Relaxed crystal structures

YIn(BO3)2 (R-3), relaxed in HSE06:
{"group": "R-3", "cell": {"a": 4.893, "c": 16.148}, "sites": [["Y", "3a", 0, 0, 0], ["In", "3b", 0, 0, 0.5], ["B", "6c", 0, 0, 0.2452], ["O", "18f", 0.2758, -0.0097, 0.247]]}

YHF2 (P21/m), relaxed in HSE06:
{"group": "P2_1/m", "cell": {"a": 6.399, "b": 6.725, "c": 4.269, "beta": 89.56}, "sites": [["Y", "2e", 0.3646, 0.25, 0.0798], ["Y", "2e", 0.8707, 0.25, 0.4429], ["F", "2e", 0.5158, 0.25, 0.5812], ["F", "2e", 0.0229, 0.25, 0.9262], ["H", "4f", 0.154, 0.0705, 0.3969], ["F", "4f", 0.6703, 0.0613, 0.1085]]}

KY3H4F6 (Fm-3m), relaxed in HSE06:
{"group": "Fm-3m", "cell": {"a": 11.451}, "sites": [["K", "8c", 0.25, 0.25, 0.25], ["Y", "24e", 0.238, 0, 0], ["H", "32f", 0.1067, 0.1067, 0.1067], ["F", "48i", 0.5, 0.1676, 0.1676]]}

KY3H2F8 (F-43m), relaxed in HSE06:
{"group": "F-43m", "cell": {"a": 11.522}, "sites": [["K", "4c", 0.25, 0.25, 0.25], ["K", "4d", 0.75, 0.75, 0.75], ["Y", "24f", 0.2393, 0, 0], ["H", "16e", 0.11, 0.11, 0.11], ["F", "16e", 0.8892, 0.8892, 0.8892], ["F", "48h", 0.1661, 0.1661, 0.4998]]}

Y10Th5H4O20F6 (C2/m), relaxed in HSE06:
{"group": "C2/m", "cell": {"a": 6.677, "b": 19.257, "c": 9.476, "beta": 89.98}, "sites": [["Th", "2a", 0, 0, 0], ["Th", "4g", 0, 0.2, 0], ["Th", "4g", 0, 0.4001, 0], ["Y", "4i", 0.3306, 0, 0.3207], ["Y", "8j", 0.3322, 0.1991, 0.3208], ["Y", "8j", 0.3359, 0.3999, 0.3224], ["O", "4i", 0.3327, 0, 0.0844], ["O", "8j", 0.3335, 0.2, 0.0853], ["O", "8j", 0.3334, 0.4, 0.0865], ["O", "4i", 0.0018, 0, 0.2626], ["O", "8j", 0.0017, 0.1999, 0.2624], ["O", "8j", -0.0029, 0.4003, 0.2628], ["F", "4i", 0.6717, 0, 0.4315], ["F", "8j", 0.6692, 0.1985, 0.4301], ["H", "8j", 0.6599, 0.3999, 0.4253]]}

La5Y5Th5H4O20F6 (Cm), relaxed in HSE06:
{"group": "Cm", "cell": {"a": 6.809, "b": 19.655, "c": 9.695, "beta": 90}, "sites": [["Th", "2a", 0, 0, 0], ["Th", "4b", -0.0001, 0.2001, 0.0004], ["Th", "4b", 0.0001, 0.3999, -0.0001], ["Y", "2a", 0.3337, 0, 0.3059], ["Y", "4b", 0.3326, 0.1999, 0.3074], ["Y", "4b", 0.3339, 0.4, 0.3076], ["La", "2a", 0.6675, 0, 0.6726], ["La", "4b", 0.6667, 0.2, 0.672], ["La", "4b", 0.6663, 0.3997, 0.6723], ["O", "2a", 0.3339, 0, 0.0795], ["O", "4b", 0.3332, 0.1997, 0.0808], ["O", "4b", 0.3331, 0.4, 0.0811], ["O", "2a", 0.0025, 0, 0.2499], ["O", "4b", -0.0006, 0.2005, 0.2498], ["O", "4b", -0.0006, 0.4002, 0.251], ["O", "2a", -0.0013, 0, 0.7418], ["O", "4b", 0.0003, 0.1999, 0.7408], ["O", "4b", 0.0004, 0.3997, 0.7424], ["O", "2a", 0.6669, 0, 0.9197], ["O", "4b", 0.667, 0.2002, 0.92], ["O", "4b", 0.6662, 0.3999, 0.9196], ["F", "2a", 0.6728, 0, 0.4077], ["F", "4b", 0.6669, 0.1999, 0.4091], ["F", "4b", 0.6634, 0.3985, 0.408], ["F", "2a", 0.3336, 0, 0.5507], ["H", "4b", 0.3336, 0.1999, 0.5565], ["H", "4b", 0.333, 0.4001, 0.5572]]}

K3Y2(AsO4)3 (Ia-3d), relaxed in HSE06:
{"group": "Ia-3d", "cell": {"a": 13.321}, "sites": [["K", "24c", 0.125, 0, 0.25], ["Y", "16a", 0, 0, 0], ["As", "24d", 0.375, 0, 0.25], ["O", "96h", -0.0481, 0.0414, 0.1577]]}

K2NaY2(AsO4)3 (I41/acd), relaxed in HSE06:
{"group": "I4_1/acd", "origin": 2, "cell": {"a": 13.282, "c": 13.06}, "sites": [["K", "16e", 0.125, 0, 0.25], ["Na", "8b", 0, 0.25, 0.125], ["Y", "16c", 0, 0, 0], ["As", "16e", 0.3745, 0, 0.25], ["As", "8a", 0, 0.25, 0.375], ["O", "32g", -0.0482, 0.0446, 0.1578], ["O", "32g", 0.1582, -0.048, 0.0444], ["O", "32g", 0.0412, 0.1595, -0.0439]]}

NaSr2Y2Ge2O8(AsO4) (I41/acd), relaxed in HSE06:
{"group": "I4_1/acd", "origin": 2, "cell": {"a": 13.094, "c": 13.04}, "sites": [["Sr", "16e", 0.1224, 0, 0.25], ["Na", "8b", 0, 0.25, 0.125], ["Y", "16c", 0, 0, 0], ["Ge", "16e", 0.3736, 0, 0.25], ["As", "8a", 0, 0.25, 0.375], ["O", "32g", -0.0405, 0.0476, 0.1579], ["O", "32g", 0.1584, -0.0373, 0.0507], ["O", "32g", 0.0505, 0.1619, -0.0448]]}

KSr2Y2Ge2O8(AsO4) (I41/acd), relaxed in HSE06:
{"group": "I4_1/acd", "origin": 2, "cell": {"a": 13.141, "c": 13.262}, "sites": [["Sr", "16e", 0.1218, 0, 0.25], ["K", "8b", 0, 0.25, 0.125], ["Y", "16c", 0, 0, 0], ["Ge", "16e", 0.373, 0, 0.25], ["As", "8a", 0, 0.25, 0.375], ["O", "32g", -0.041, 0.0436, 0.1575], ["O", "32g", 0.1582, -0.0364, 0.0485], ["O", "32g", 0.0512, 0.1606, -0.0485]]}

RbSr2Y2Ge2O8(AsO4) (I41/acd), relaxed in HSE06:
{"group": "I4_1/acd", "origin": 2, "cell": {"a": 13.179, "c": 13.417}, "sites": [["Sr", "16e", 0.1212, 0, 0.25], ["Rb", "8b", 0, 0.25, 0.125], ["Y", "16c", 0, 0, 0], ["Ge", "16e", 0.3726, 0, 0.25], ["As", "8a", 0, 0.25, 0.375], ["O", "32g", -0.0415, 0.0405, 0.1573], ["O", "32g", 0.158, -0.0358, 0.0468], ["O", "32g", 0.0516, 0.1599, -0.0508]]}

KSr2Y2Ge2O8(AsO4) (Ibca), relaxed in HSE06:
{"group": "Ibca", "cell": {"a": 13.128, "b": 13.082, "c": 13.307}, "sites": [["K", "8e", 0, 0.25, 0.1219], ["Sr", "8c", 0.121, 0, 0.25], ["Sr", "8d", 0.25, 0.132, 0], ["Y", "8a", 0, 0, 0], ["Y", "8b", 0.25, 0.25, 0.25], ["As", "8c", 0.3729, 0, 0.25], ["Ge", "8d", 0.25, 0.3792, 0], ["Ge", "8e", 0, 0.25, 0.3721], ["O", "16f", -0.0472, 0.0449, 0.1614], ["O", "16f", 0.1591, -0.033, 0.0496], ["O", "16f", 0.0526, 0.1553, -0.048], ["O", "16f", 0.2066, 0.7058, 0.4068], ["O", "16f", 0.2909, 0.9122, 0.2973], ["O", "16f", 0.0933, 0.8042, 0.2088]]}

KSr2Y2Ge2O8(AsO4) (P21/m), relaxed in HSE06:
{"group": "P2_1/m", "cell": {"a": 9.806, "b": 7.048, "c": 10.35, "beta": 116.89}, "sites": [["Sr", "4f", 0.3492, 0.0039, 0.7088], ["K", "2e", 0.2402, 0.25, 1.011], ["Y", "2e", -0.0101, 0.25, 0.2862], ["Y", "2e", 0.7054, 0.25, 0.6922], ["As", "2e", 0.4134, 0.25, 0.3899], ["Ge", "2e", 0.6711, 0.25, 0.0355], ["Ge", "2e", 0.9666, 0.25, 0.6023], ["O", "2e", 0.4075, 0.25, 0.5491], ["O", "2e", 0.5885, 0.25, 0.8463], ["O", "2e", 0.1554, 0.25, 0.6356], ["O", "2e", 0.6057, 0.25, 0.4479], ["O", "2e", 0.5369, 0.25, 0.103], ["O", "2e", 0.8663, 0.25, 0.4091], ["O", "4f", 0.3442, 0.0596, 0.2849], ["O", "4f", 0.8025, 0.0658, 0.125], ["O", "4f", 0.8963, 0.0581, 0.6654]]}
